Relaxed structures from a DFT study of the perfect screw dislocation in Si (Fd-3m)

They can include metastable forms and reference structures, such as a clean host or a free molecule. Learned potentials proposed many of the starting structures, and made any amorphous part.

A clean dipole's atoms and cell (Si576), relaxed in r2SCAN:
576
Lattice="20.4467 -18.8797 2.4705 19.8439 18.8797 -1.7987 0 0 15.3992" pbc="T T T"
Si 28.938 9.824 -0.573
Si 13.265 6.582 -0.457
Si 13.297 8.943 -0.505
Si 26.701 9.083 -0.403
Si 24.484 5.955 -0.256
Si 15.521 9.76 -0.335
Si 22.23 9.865 -0.263
Si 15.522 12.124 -0.311
Si 24.441 13.028 -0.298
Si 17.815 5.878 -0.185
Si 20.027 6.7 -0.172
Si 20.008 9.056 -0.24
Si 22.215 12.224 -0.237
Si 17.739 12.94 -0.229
Si 17.729 15.3 -0.122
Si 19.934 16.121 -0.101
Si 5.61 0.444 0.097
Si 17.95 3.532 0.076
Si 19.852 18.477 0.078
Si 15.785 2.705 0.158
Si 5.515 2.798 0.259
Si 15.808 0.339 0.371
Si 13.683 -0.595 0.548
Si 7.755 3.555 0.462
Si 7.691 5.922 0.616
Si 39.159 0.387 0.667
Si 28.819 0.529 0.7
Si 13.562 -2.914 0.757
Si 26.693 -2.608 0.836
Si 11.332 -3.705 0.922
Si 34.604 3.47 0.938
Si 9.941 6.614 0.871
Si 11.339 -6.026 1.01
Si 32.38 2.65 1.025
Si 9.951 8.98 0.981
Si 9.084 -6.694 1.27
Si 30.083 6.678 1.273
Si 30.073 9.04 1.318
Si 12.172 9.743 1.359
Si 6.788 -2.666 1.518
Si 27.828 6.01 1.534
Si 29.217 -8.995 1.563
Si 4.564 -3.485 1.605
Si 27.835 3.689 1.622
Si 14.434 5.82 1.567
Si 16.65 9.002 1.619
Si 23.358 9.077 1.649
Si 25.589 9.863 1.558
Si 25.576 12.23 1.589
Si 14.397 12.912 1.594
Si 29.226 -6.629 1.673
Si 12.474 2.593 1.708
Si 16.655 6.644 1.691
Si 23.377 6.716 1.693
Si 18.871 9.816 1.677
Si 18.858 12.173 1.698
Si 21.075 12.986 1.701
Si 10.348 -0.544 1.843
Si 25.605 2.899 1.786
Si 21.155 5.915 1.766
Si 21.044 15.341 1.808
Si 31.476 -5.937 1.928
Si 2.201 0.415 1.91
Si 25.484 0.58 1.996
Si 18.994 2.738 2.049
Si 14.603 3.489 2.006
Si 21.199 3.561 1.954
Si 31.413 -3.571 2.082
Si 6.697 -0.322 2.063
Si 23.359 -0.354 2.173
Si 19.05 0.381 2.244
Si 4.329 3.588 2.159
Si 33.653 -2.813 2.285
Si 16.85 -0.443 2.339
Si 12.477 0.305 2.32
Si 23.383 -2.721 2.386
Si 33.558 -0.459 2.447
Si 21.217 -3.547 2.467
Si 16.875 -2.799 2.527
Si 35.789 0.355 2.549
Si 8.77 2.911 2.533
Si 19.233 -16.136 2.645
Si 21.438 -15.316 2.666
Si 19.14 -6.715 2.716
Si 21.353 -5.893 2.729
Si 14.668 -3.622 2.691
Si 14.726 -13.043 2.842
Si 21.428 -12.956 2.773
Si 16.953 -12.24 2.781
Si 16.937 -9.881 2.807
Si 19.16 -9.071 2.783
Si 14.683 -5.97 2.8
Si 10.179 -2.763 2.775
Si 35.736 2.707 2.829
Si 23.645 -12.139 2.855
Si 23.647 -9.775 2.878
Si 12.466 -9.098 2.947
Si 12.455 -6.747 2.934
Si 11.034 5.994 2.927
Si 25.87 -8.958 3.049
Si 25.902 -6.598 3.001
Si 8.714 0.612 2.994
Si 31.233 3.481 3.043
Si 31.218 5.851 3.14
Si 7.966 -5.869 3.245
Si 28.885 0.535 3.22
Si 10.918 3.68 3.177
Si 7.959 -3.494 3.322
Si 28.943 9.841 3.283
Si 26.683 -2.53 3.351
Si 13.291 6.613 3.42
Si 13.297 8.979 3.353
Si 28.979 2.85 3.48
Si 26.723 6.728 3.508
Si 26.709 9.087 3.474
Si 15.521 9.779 3.52
Si 15.512 12.141 3.542
Si 24.437 13.013 3.541
Si 28.121 -5.865 3.613
Si 3.411 -2.724 3.576
Si 24.493 5.957 3.632
Si 20.001 9.043 3.606
Si 22.223 9.855 3.578
Si 22.211 12.213 3.605
Si 17.731 12.952 3.623
Si 17.794 5.866 3.654
Si 20.014 6.685 3.67
Si 17.694 15.312 3.73
Si 3.251 -0.377 3.838
Si 26.726 -0.232 3.792
Si 24.53 3.605 3.755
Si 19.91 16.125 3.755
Si 32.631 -6.781 3.852
Si 5.42 0.435 3.921
Si 22.329 2.786 3.882
Si 17.816 3.518 3.934
Si 15.589 2.689 4.033
Si 19.83 18.481 3.953
Si 30.465 -2.847 4.14
Si 22.34 0.433 4.108
Si 5.375 2.807 4.099
Si 34.831 -3.605 4.181
Si 20.155 -0.403 4.187
Si 15.664 0.34 4.218
Si 24.658 -3.468 4.251
Si 37.04 -2.791 4.269
Si 7.508 3.727 4.308
Si 20.172 -2.758 4.397
Si 13.429 -0.421 4.384
Si 36.97 -0.431 4.434
Si 17.975 -3.585 4.469
Si 32.565 0.345 4.471
Si 39.181 0.383 4.491
Si 7.639 6.049 4.476
Si 22.573 -16.107 4.557
Si 18.112 -15.361 4.597
Si 18.026 -5.939 4.631
Si 28.308 -3.66 4.552
Si 13.507 -2.785 4.585
Si 18.083 -13 4.696
Si 20.305 -12.187 4.702
Si 20.295 -9.826 4.719
Si 15.82 -9.113 4.745
Si 15.812 -6.762 4.703
Si 22.503 -6.641 4.699
Si 11.276 -3.526 4.736
Si 30.435 -0.555 4.729
Si 24.769 -12.934 4.78
Si 13.605 -12.257 4.8
Si 13.592 -9.902 4.837
Si 22.517 -9.006 4.777
Si 11.304 -5.905 4.846
Si 24.724 -5.803 4.807
Si 34.597 3.49 4.798
Si 9.879 6.808 4.784
Si 32.373 2.684 4.902
Si 9.909 9.123 4.897
Si 26.985 -12.132 4.961
Si 26.997 -9.781 5.003
Si 9.083 -6.671 5.127
Si 30.085 6.655 5.116
Si 30.068 9.023 5.162
Si 12.17 9.766 5.241
Si 29.259 -9.138 5.346
Si 6.795 -2.7 5.341
Si 4.571 -3.506 5.445
Si 14.444 5.788 5.437
Si 27.863 5.889 5.397
Si 25.575 9.886 5.406
Si 25.562 12.242 5.443
Si 29.289 -6.824 5.46
Si 8.733 0.54 5.515
Si 27.891 3.511 5.507
Si 16.664 6.625 5.545
Si 23.355 6.746 5.54
Si 16.65 8.991 5.466
Si 23.348 9.097 5.499
Si 18.873 9.81 5.524
Si 18.862 12.172 5.542
Si 14.398 12.919 5.464
Si 21.084 12.985 5.547
Si 21.142 5.924 5.612
Si 21.055 15.346 5.647
Si 25.66 2.77 5.658
Si 10.859 3.645 5.691
Si 31.528 -6.065 5.767
Si 6.602 -0.36 5.772
Si 2.197 0.416 5.809
Si 18.995 2.743 5.847
Si 21.192 3.569 5.775
Si 31.659 -3.742 5.935
Si 25.738 0.406 5.859
Si 23.503 -0.355 6.025
Si 14.51 3.453 5.993
Si 33.792 -2.822 6.145
Si 16.828 -0.448 6.135
Si 19.012 0.388 6.056
Si 8.703 2.831 6.104
Si 4.337 3.59 6.063
Si 23.578 -2.705 6.21
Si 21.351 -3.533 6.309
Si 33.748 -0.451 6.322
Si 16.838 -2.802 6.362
Si 35.916 0.362 6.405
Si 19.258 -16.14 6.489
Si 21.474 -15.327 6.514
Si 14.637 -3.62 6.489
Si 12.441 0.216 6.451
Si 21.437 -12.967 6.62
Si 16.956 -12.228 6.638
Si 19.167 -9.059 6.637
Si 19.153 -6.701 6.574
Si 14.674 -5.972 6.612
Si 21.374 -5.881 6.589
Si 11.046 5.85 6.63
Si 14.731 -13.028 6.702
Si 23.655 -12.156 6.702
Si 16.944 -9.87 6.666
Si 23.646 -9.794 6.724
Si 12.444 -6.743 6.736
Si 35.756 2.709 6.668
Si 12.458 -9.102 6.77
Si 25.876 -6.628 6.823
Si 10.188 -2.866 6.763
Si 25.87 -8.994 6.89
Si 12.484 2.514 6.893
Si 31.208 3.478 6.921
Si 10.282 -0.551 7.023
Si 31.201 5.853 6.998
Si 7.95 -5.866 7.103
Si 28.249 -3.696 7.066
Si 28.938 9.824 7.127
Si 7.934 -3.496 7.2
Si 30.453 -0.627 7.249
Si 13.265 6.582 7.242
Si 13.297 8.943 7.195
Si 28.134 -6.009 7.317
Si 26.713 6.732 7.309
Si 26.701 9.083 7.297
Si 3.431 -2.723 7.415
Si 24.484 5.955 7.444
Si 15.52 9.76 7.365
Si 22.23 9.865 7.437
Si 15.522 12.124 7.388
Si 24.441 13.028 7.401
Si 28.988 2.748 7.468
Si 17.815 5.878 7.514
Si 20.027 6.7 7.527
Si 20.008 9.056 7.46
Si 22.214 12.224 7.463
Si 17.739 12.94 7.47
Si 24.499 3.606 7.553
Si 17.729 15.3 7.578
Si 19.934 16.12 7.599
Si 30.397 -2.926 7.711
Si 3.379 -0.37 7.694
Si 22.292 2.783 7.716
Si 32.629 -6.763 7.753
Si 5.61 0.443 7.797
Si 17.95 3.532 7.776
Si 19.852 18.477 7.777
Si 26.691 -0.321 7.923
Si 22.317 0.427 7.904
Si 15.785 2.705 7.857
Si 20.117 -0.397 7.999
Si 5.515 2.798 7.959
Si 34.839 -3.604 8.085
Si 15.808 0.339 8.07
Si 24.564 -3.505 8.238
Si 20.173 -2.753 8.195
Si 37.041 -2.788 8.157
Si 13.683 -0.595 8.248
Si 32.47 0.307 8.181
Si 7.755 3.556 8.162
Si 17.968 -3.576 8.289
Si 36.966 -0.43 8.333
Si 7.691 5.922 8.316
Si 22.575 -16.104 8.445
Si 18.124 -15.356 8.435
Si 39.159 0.387 8.367
Si 28.819 0.529 8.4
Si 18.092 -13.001 8.542
Si 20.31 -12.189 8.545
Si 18.013 -5.931 8.477
Si 13.562 -2.914 8.457
Si 26.693 -2.608 8.536
Si 24.77 -12.927 8.649
Si 20.296 -9.831 8.566
Si 15.809 -9.092 8.594
Si 22.517 -9.017 8.625
Si 15.79 -6.732 8.55
Si 22.512 -6.659 8.552
Si 11.332 -3.705 8.621
Si 34.604 3.47 8.638
Si 9.941 6.614 8.57
Si 13.592 -12.246 8.654
Si 13.578 -9.878 8.686
Si 11.339 -6.026 8.709
Si 24.733 -5.836 8.676
Si 32.38 2.65 8.725
Si 9.951 8.98 8.681
Si 26.983 -12.113 8.862
Si 26.996 -9.759 8.885
Si 9.084 -6.694 8.97
Si 30.083 6.678 8.973
Si 30.073 9.04 9.018
Si 12.172 9.744 9.058
Si 6.788 -2.666 9.218
Si 27.828 6.01 9.234
Si 29.217 -8.995 9.262
Si 4.564 -3.485 9.305
Si 27.835 3.689 9.322
Si 14.434 5.82 9.267
Si 16.65 9.002 9.318
Si 23.358 9.077 9.349
Si 25.589 9.863 9.257
Si 25.576 12.23 9.289
Si 14.397 12.912 9.294
Si 29.226 -6.629 9.373
Si 12.474 2.593 9.407
Si 16.655 6.644 9.391
Si 23.377 6.716 9.393
Si 18.871 9.816 9.377
Si 18.858 12.173 9.398
Si 21.075 12.986 9.401
Si 10.348 -0.544 9.543
Si 25.605 2.899 9.486
Si 21.155 5.915 9.466
Si 21.044 15.341 9.508
Si 31.476 -5.937 9.627
Si 2.201 0.415 9.61
Si 25.484 0.58 9.695
Si 18.994 2.738 9.748
Si 14.603 3.489 9.706
Si 21.199 3.561 9.654
Si 31.413 -3.571 9.782
Si 6.697 -0.322 9.763
Si 23.359 -0.354 9.873
Si 19.05 0.381 9.944
Si 4.329 3.588 9.859
Si 33.653 -2.813 9.984
Si 16.85 -0.443 10.039
Si 12.477 0.305 10.02
Si 23.383 -2.721 10.086
Si 33.558 -0.459 10.147
Si 21.217 -3.547 10.167
Si 16.875 -2.799 10.227
Si 35.789 0.355 10.249
Si 8.77 2.911 10.232
Si 19.233 -16.136 10.344
Si 21.438 -15.316 10.365
Si 19.14 -6.715 10.416
Si 21.353 -5.893 10.429
Si 14.668 -3.622 10.39
Si 14.726 -13.043 10.542
Si 21.428 -12.956 10.473
Si 16.953 -12.24 10.48
Si 16.937 -9.881 10.506
Si 19.16 -9.071 10.483
Si 14.683 -5.97 10.499
Si 10.179 -2.763 10.475
Si 35.736 2.707 10.529
Si 23.645 -12.139 10.555
Si 23.647 -9.775 10.578
Si 12.466 -9.098 10.646
Si 12.455 -6.747 10.634
Si 11.034 5.994 10.626
Si 25.87 -8.958 10.749
Si 25.902 -6.598 10.701
Si 8.714 0.612 10.694
Si 31.233 3.481 10.743
Si 31.218 5.851 10.84
Si 7.966 -5.869 10.945
Si 28.885 0.535 10.92
Si 10.918 3.68 10.877
Si 7.959 -3.494 11.022
Si 28.943 9.841 10.982
Si 26.683 -2.53 11.05
Si 13.291 6.613 11.12
Si 13.297 8.979 11.053
Si 28.979 2.85 11.179
Si 26.723 6.728 11.207
Si 26.709 9.087 11.173
Si 15.522 9.779 11.219
Si 15.512 12.141 11.241
Si 24.437 13.013 11.241
Si 28.121 -5.865 11.313
Si 3.411 -2.724 11.276
Si 24.493 5.957 11.331
Si 20.001 9.043 11.306
Si 22.223 9.855 11.277
Si 22.211 12.213 11.305
Si 17.731 12.952 11.323
Si 17.794 5.866 11.354
Si 20.014 6.685 11.369
Si 17.694 15.312 11.429
Si 3.251 -0.377 11.538
Si 26.726 -0.232 11.492
Si 24.53 3.605 11.454
Si 19.91 16.125 11.454
Si 32.631 -6.781 11.551
Si 5.42 0.435 11.621
Si 22.329 2.786 11.581
Si 17.816 3.518 11.634
Si 15.589 2.689 11.733
Si 19.831 18.481 11.653
Si 30.465 -2.847 11.839
Si 22.339 0.433 11.808
Si 5.375 2.807 11.798
Si 34.831 -3.605 11.88
Si 20.155 -0.403 11.887
Si 15.664 0.34 11.918
Si 24.658 -3.468 11.95
Si 37.04 -2.791 11.968
Si 7.508 3.727 12.008
Si 20.172 -2.758 12.096
Si 13.429 -0.421 12.084
Si 36.97 -0.431 12.134
Si 17.975 -3.585 12.168
Si 32.565 0.345 12.171
Si 39.181 0.383 12.191
Si 7.639 6.049 12.176
Si 22.573 -16.107 12.256
Si 18.112 -15.361 12.297
Si 18.026 -5.939 12.331
Si 28.308 -3.66 12.252
Si 13.507 -2.785 12.285
Si 18.083 -13 12.396
Si 20.305 -12.187 12.401
Si 20.295 -9.826 12.419
Si 15.82 -9.113 12.444
Si 15.812 -6.762 12.403
Si 22.503 -6.641 12.398
Si 11.277 -3.526 12.436
Si 30.435 -0.555 12.428
Si 24.769 -12.934 12.479
Si 13.605 -12.257 12.5
Si 13.592 -9.902 12.537
Si 22.517 -9.006 12.477
Si 11.304 -5.905 12.546
Si 24.723 -5.803 12.506
Si 34.597 3.49 12.498
Si 9.879 6.808 12.483
Si 32.373 2.684 12.601
Si 9.909 9.123 12.597
Si 26.985 -12.132 12.661
Si 26.997 -9.781 12.702
Si 9.083 -6.671 12.827
Si 30.085 6.655 12.816
Si 30.068 9.023 12.861
Si 12.17 9.766 12.94
Si 29.259 -9.138 13.046
Si 6.795 -2.7 13.041
Si 4.571 -3.506 13.145
Si 14.444 5.788 13.136
Si 27.863 5.889 13.097
Si 25.575 9.886 13.106
Si 25.562 12.242 13.143
Si 29.289 -6.823 13.16
Si 8.733 0.54 13.214
Si 27.891 3.511 13.207
Si 16.664 6.625 13.244
Si 23.355 6.746 13.24
Si 16.65 8.991 13.166
Si 23.348 9.097 13.198
Si 18.873 9.81 13.224
Si 18.862 12.172 13.242
Si 14.398 12.919 13.163
Si 21.084 12.985 13.247
Si 21.142 5.924 13.312
Si 21.055 15.346 13.346
Si 25.66 2.77 13.358
Si 10.859 3.645 13.39
Si 31.528 -6.065 13.467
Si 6.602 -0.36 13.472
Si 2.197 0.416 13.509
Si 18.995 2.743 13.546
Si 21.192 3.569 13.474
Si 31.659 -3.742 13.635
Si 25.738 0.406 13.559
Si 23.503 -0.355 13.725
Si 14.51 3.453 13.692
Si 33.792 -2.822 13.844
Si 16.828 -0.448 13.835
Si 19.012 0.388 13.755
Si 8.703 2.831 13.804
Si 4.337 3.59 13.763
Si 23.578 -2.705 13.91
Si 21.351 -3.533 14.009
Si 33.748 -0.451 14.022
Si 16.838 -2.802 14.061
Si 35.916 0.362 14.105
Si 19.258 -16.14 14.189
Si 21.474 -15.327 14.213
Si 14.637 -3.62 14.188
Si 12.441 0.216 14.151
Si 21.437 -12.967 14.32
Si 16.956 -12.228 14.338
Si 19.167 -9.059 14.337
Si 19.153 -6.701 14.274
Si 14.674 -5.972 14.311
Si 21.374 -5.881 14.289
Si 11.046 5.85 14.33
Si 14.731 -13.029 14.402
Si 23.655 -12.156 14.402
Si 16.944 -9.87 14.365
Si 23.646 -9.794 14.424
Si 12.444 -6.743 14.435
Si 35.756 2.709 14.367
Si 12.458 -9.102 14.47
Si 25.876 -6.628 14.523
Si 10.188 -2.866 14.463
Si 25.87 -8.994 14.59
Si 12.484 2.514 14.592
Si 31.208 3.478 14.621
Si 10.282 -0.551 14.723
Si 31.201 5.853 14.697
Si 7.95 -5.866 14.803
Si 28.249 -3.696 14.766
Si 7.934 -3.496 14.9
Si 30.453 -0.627 14.949
Si 28.134 -6.009 15.016
Si 26.713 6.732 15.009
Si 3.432 -2.723 15.114
Si 28.988 2.748 15.168
Si 24.499 3.606 15.252
Si 30.397 -2.926 15.411
Si 3.379 -0.37 15.394
Si 22.292 2.783 15.416
Si 32.629 -6.763 15.452
Si 26.691 -0.321 15.623
Si 22.317 0.427 15.604
Si 20.117 -0.397 15.699
Si 34.839 -3.604 15.784
Si 24.564 -3.505 15.937
Si 20.173 -2.753 15.894
Si 37.041 -2.788 15.857
Si 32.47 0.307 15.88
Si 17.968 -3.576 15.989
Si 36.966 -0.43 16.033
Si 22.575 -16.104 16.145
Si 18.124 -15.356 16.135
Si 18.092 -13.001 16.242
Si 20.31 -12.189 16.245
Si 15.79 -6.732 16.25
Si 18.013 -5.931 16.177
Si 24.77 -12.927 16.349
Si 20.296 -9.831 16.266
Si 15.809 -9.092 16.294
Si 22.517 -9.017 16.325
Si 22.512 -6.659 16.252
Si 13.592 -12.246 16.354
Si 13.578 -9.878 16.385
Si 24.733 -5.836 16.376
Si 26.983 -12.113 16.562
Si 26.996 -9.759 16.585
